Relaxed surfaces of HfLiCN3 (R-3m)

Miller indices refer to the conventional cell with roughly a = 3.5 Å, c = 37.9 Å. A slab's termination, or an adsorbate's site, needn't be the most stable one. Unless it was free, the lattice is the bulk crystal's, which may come from another functional.

A (10-14) slab (8 C, 8 Hf, 8 Li and 24 N atoms), relaxed in r2SCAN:
48
Lattice="3.5156 0 0 0 13.5849 0 0 0 25.1926" pbc="T T F"
N 0 11.478 7.474
Li 0 4.8 7.617
N 1.758 8.111 7.736
C 1.758 6.895 7.93
N 1.758 5.684 8.159
N 0 2.944 8.283
Hf 0 9.669 8.342
Hf 1.758 12.317 8.298
C 0 1.73 8.412
N 0 0.502 8.577
Li 1.758 3.64 8.991
N 1.758 10.386 9.173
Li 1.758 5.907 10.321
N 1.758 12.711 10.361
N 0 9.038 10.832
C 0 7.821 10.997
N 1.758 4.049 11.062
Hf 0 13.513 11.138
N 0 6.613 11.174
Hf 1.758 10.725 11.226
C 1.758 2.853 11.308
N 1.758 1.646 11.546
Li 0 4.779 11.887
N 0 11.534 11.979
N 0 0.231 13.214
Li 0 6.986 13.305
N 1.758 10.12 13.646
C 1.758 8.913 13.885
Hf 1.758 1.04 13.967
N 0 5.152 14.018
N 1.758 7.717 14.131
Hf 0 11.837 14.055
C 0 3.945 14.196
N 0 2.727 14.36
N 1.758 12.64 14.832
Li 1.758 5.859 14.872
N 1.758 1.379 16.019
Li 1.758 8.126 16.202
N 0 11.263 16.616
C 0 10.035 16.781
Hf 0 2.096 16.851
N 0 8.821 16.909
Hf 1.758 13.033 16.894
N 1.758 6.081 17.033
C 1.758 4.87 17.262
N 1.758 3.655 17.457
Li 0 6.966 17.575
N 0 0.288 17.719

A (0001) slab (2 C, 2 Hf, 2 Li and 6 N atoms), relaxed in r2SCAN:
12
Lattice="3.5156 0 0 -1.7578 3.0446 0 0 0 26.3829" pbc="T T F"
Li 0 0 7.62
N 0 2.03 7.935
C 0 2.03 9.162
N 0 2.03 10.395
Hf 1.758 1.015 11.872
N 0 0 12.342
N 1.758 1.015 14.041
Hf 0 0 14.511
N 0 2.03 15.988
C 0 2.03 17.221
N 0 2.03 18.448
Li 1.758 1.015 18.763

A (10-11) slab (8 C, 8 Hf, 8 Li and 24 N atoms), relaxed in r2SCAN:
48
Lattice="3.5156 0 0 -1.7578 13.0038 0 0 0 26.705" pbc="T T F"
Li 1.763 6.822 7.454
C 0.004 8.821 7.533
N 0.003 10.047 7.458
N 0.005 7.595 7.64
N 0.004 0.28 8.09
Hf 1.762 11.324 8.479
Hf 1.763 0.883 9.103
N 0.004 11.796 9.481
Li 0.005 6.986 9.669
N 0.007 2.526 9.785
C 0.007 3.766 9.835
N 0.006 4.983 9.909
N 1.764 7.557 10.592
C 1.762 8.781 10.659
N 1.761 10.009 10.744
Li 1.764 5.526 10.854
N 1.765 0.761 11.19
Hf 0.007 11.607 11.547
Hf 0.007 1.368 12.118
N 1.765 12.228 12.459
Li 1.766 7.412 12.709
N 1.769 2.967 12.915
C 1.768 4.199 12.956
N 1.766 5.42 12.988
N 0.009 7.989 13.671
C 0.007 9.21 13.702
N 0.006 10.442 13.744
Li 0.009 5.997 13.949
N 0.01 1.181 14.199
Hf 1.767 12.041 14.541
Hf 1.768 1.802 15.111
N 0.01 12.648 15.468
Li 0.011 7.883 15.805
N 0.014 3.401 15.914
C 0.013 4.629 15.999
N 0.011 5.853 16.067
N 1.769 8.426 16.749
C 1.768 9.643 16.823
N 1.767 10.883 16.873
Li 1.769 6.423 16.989
N 1.771 1.613 17.178
Hf 0.012 12.526 17.555
Hf 0.013 2.085 18.179
N 0.013 0.125 18.569
N 1.77 5.814 19.019
C 1.771 4.588 19.126
N 1.772 3.362 19.201
Li 0.012 6.587 19.204

A (11-23) slab (12 C, 12 Hf, 12 Li and 36 N atoms), relaxed in r2SCAN:
72
Lattice="6.0892 0 0 -1.0149 13.0828 0 0 0 25.2388" pbc="T T F"
N 3.581 10.228 6.958
C 2.532 9.898 7.527
Li -0.416 9.82 7.569
N 1.756 2.998 8.016
Hf 3.976 12.094 8.019
N 1.509 9.625 8.145
N -0.152 12.201 8.157
N 4.884 1 8.394
C 2.281 4.036 8.407
Hf 0.835 1.268 8.684
N 2.784 5.069 8.83
Li 4.696 5.475 9.135
Li 2.725 7.115 9.061
N 4.748 7.423 9.413
C 4.964 8.607 9.605
Hf 0.93 11.345 9.736
N 5.174 9.811 9.788
N 3.03 11.838 9.796
N 2.001 0.513 10.163
Hf 4.027 0.889 10.285
N -0.07 2.32 10.543
C -0.088 3.555 10.598
N -0.116 4.767 10.673
Li 1.962 5.223 10.69
Li -0.119 6.775 10.96
N 1.891 7.235 11.021
C 1.988 8.439 11.203
N 2.088 9.652 11.389
Hf 4.06 11.071 11.504
N 0.01 11.58 11.593
N 5.053 0.111 11.884
Hf 0.987 0.615 12.008
N 3.048 2.077 12.179
C 3.042 3.305 12.28
N 3.037 4.523 12.379
Li 5.087 4.918 12.591
Li 3.032 6.512 12.648
N 5.082 6.906 12.86
C 5.077 8.124 12.959
N 5.071 9.353 13.059
Hf 1.043 10.815 13.231
N 3.066 11.319 13.354
N 1.005 12.932 13.646
Hf 4.058 0.358 13.735
N -0.058 1.777 13.85
C 0.042 2.991 14.036
N 0.139 4.195 14.218
Li 2.149 4.654 14.279
Li 0.068 6.207 14.548
N 2.145 6.662 14.566
C 2.118 7.875 14.641
N 2.099 9.11 14.696
Hf 4.092 10.541 14.954
N 0.028 10.917 15.076
N 4.074 12.674 15.443
Hf 1.1 0.084 15.503
N 2.945 1.619 15.45
C 3.155 2.823 15.634
N 3.371 4.006 15.826
Li 3.423 5.954 16.103
Li 5.394 4.314 16.177
N 5.335 6.36 16.408
Hf 1.195 10.161 16.554
C -0.251 7.393 16.832
N 3.235 10.429 16.844
N 0.521 1.805 17.094
N 1.167 12.311 17.082
N 0.274 8.431 17.223
Hf 3.128 12.418 17.22
C 5.586 1.531 17.712
Li 2.446 1.61 17.67
N 4.538 1.202 18.281

A (10-17) slab (8 C, 8 Hf, 8 Li and 24 N atoms), relaxed in r2SCAN:
48
Lattice="3.5156 0 0 -1.7578 14.783 0 0 0 25.3858" pbc="T T F"
N 0 4.366 7.815
N 1.758 14.143 7.867
C 0 3.212 8.168
Li 1.758 5.095 8.167
Hf 1.758 0.345 8.552
N 0 2.028 8.568
N 0 10.937 8.637
Hf 1.758 12.548 9.033
C 0 9.841 9.181
Li 1.758 7.901 9.373
N 0 8.743 9.747
N 0 13.379 9.756
N 1.758 6.096 10.115
N 1.758 1.077 10.531
C 1.758 4.978 10.627
Li 0 6.907 10.805
Hf 0 2.011 11.096
N 1.758 3.858 11.129
N 1.758 12.343 11.622
Hf 0 14.069 11.721
Li 0 9.318 11.837
C 1.758 11.223 12.117
N 0 0.209 12.324
N 1.758 10.105 12.613
N 0 7.604 12.773
N 0 2.717 13.061
C 0 6.487 13.269
Li 1.758 8.392 13.549
Hf 1.758 3.64 13.665
N 0 5.366 13.764
Hf 0 0.915 14.29
N 0 13.851 14.257
Li 1.758 10.803 14.581
C 0 12.732 14.759
N 1.758 1.849 14.854
N 0 11.613 15.271
N 1.758 4.33 15.629
N 1.758 8.966 15.639
Li 0 9.809 16.013
C 1.758 7.869 16.204
Hf 0 5.161 16.353
N 1.758 6.772 16.749
N 0 0.898 16.818
Hf 1.758 2.581 16.834
Li 0 12.614 17.219
C 1.758 14.497 17.218
N 0 3.566 17.519
N 1.758 13.343 17.57

A (11-20) slab (12 C, 12 Hf, 12 Li and 36 N atoms), relaxed in r2SCAN:
72
Lattice="6.0892 0 0 2.0297 12.9642 0 0 0 23.789" pbc="T T F"
N 5.016 3.02 6.914
N 3.103 9.944 6.914
C 5.556 4.102 7.131
C 2.563 8.862 7.131
N 6.086 5.185 7.386
Li 1.952 5.718 7.416
Li 6.167 7.247 7.416
N 2.033 7.779 7.386
N 1.959 0.806 7.45
N 6.16 12.158 7.45
Hf 3.952 1.294 7.58
Hf 4.167 11.67 7.58
Li 5.101 5.648 9.138
Li 3.018 7.316 9.138
Hf 1.054 1.242 9.23
C 2.971 3.991 9.196
N 3.034 5.211 9.156
N 5.085 7.754 9.156
C 5.148 8.973 9.196
Hf 7.065 11.722 9.23
N 5.076 0.932 9.266
N 2.904 2.759 9.254
N 5.215 10.205 9.254
N 3.043 12.032 9.266
N 2.024 0.817 11.005
C 6.07 4.037 11.041
N 6.081 5.259 10.991
Li 2.05 5.693 10.976
Li 6.069 7.271 10.976
N 2.038 7.705 10.991
C 2.049 8.927 11.041
N 6.095 12.147 11.005
Hf 4.046 1.349 11.053
N 6.057 2.806 11.091
N 2.062 10.158 11.091
Hf 4.073 11.615 11.053
Hf 1.001 1.349 12.736
N 3.012 2.806 12.698
C 3.026 4.037 12.748
C 5.093 8.927 12.748
N 5.107 10.158 12.698
Hf 7.118 11.615 12.736
N 5.069 0.817 12.784
N 3.037 5.259 12.798
Li 5.095 5.693 12.813
Li 3.024 7.271 12.813
N 5.082 7.705 12.798
N 3.05 12.147 12.784
N 2.031 0.932 14.523
N 5.949 2.759 14.535
N 2.17 10.205 14.535
N 6.088 12.032 14.523
Hf 4.098 1.242 14.559
C 6.015 3.991 14.593
N 6.079 5.211 14.633
N 2.04 7.754 14.633
C 2.104 8.973 14.593
Hf 4.021 11.722 14.559
Li 2.056 5.648 14.651
Li 6.063 7.316 14.651
Hf 0.907 1.294 16.209
Hf 7.212 11.67 16.209
N 5.004 0.806 16.339
N 3.115 12.158 16.339
N 3.041 5.185 16.403
Li 4.997 5.718 16.373
Li 3.122 7.247 16.373
N 5.078 7.779 16.403
C 2.512 4.102 16.658
C 5.607 8.862 16.658
N 1.971 3.02 16.875
N 6.148 9.944 16.875
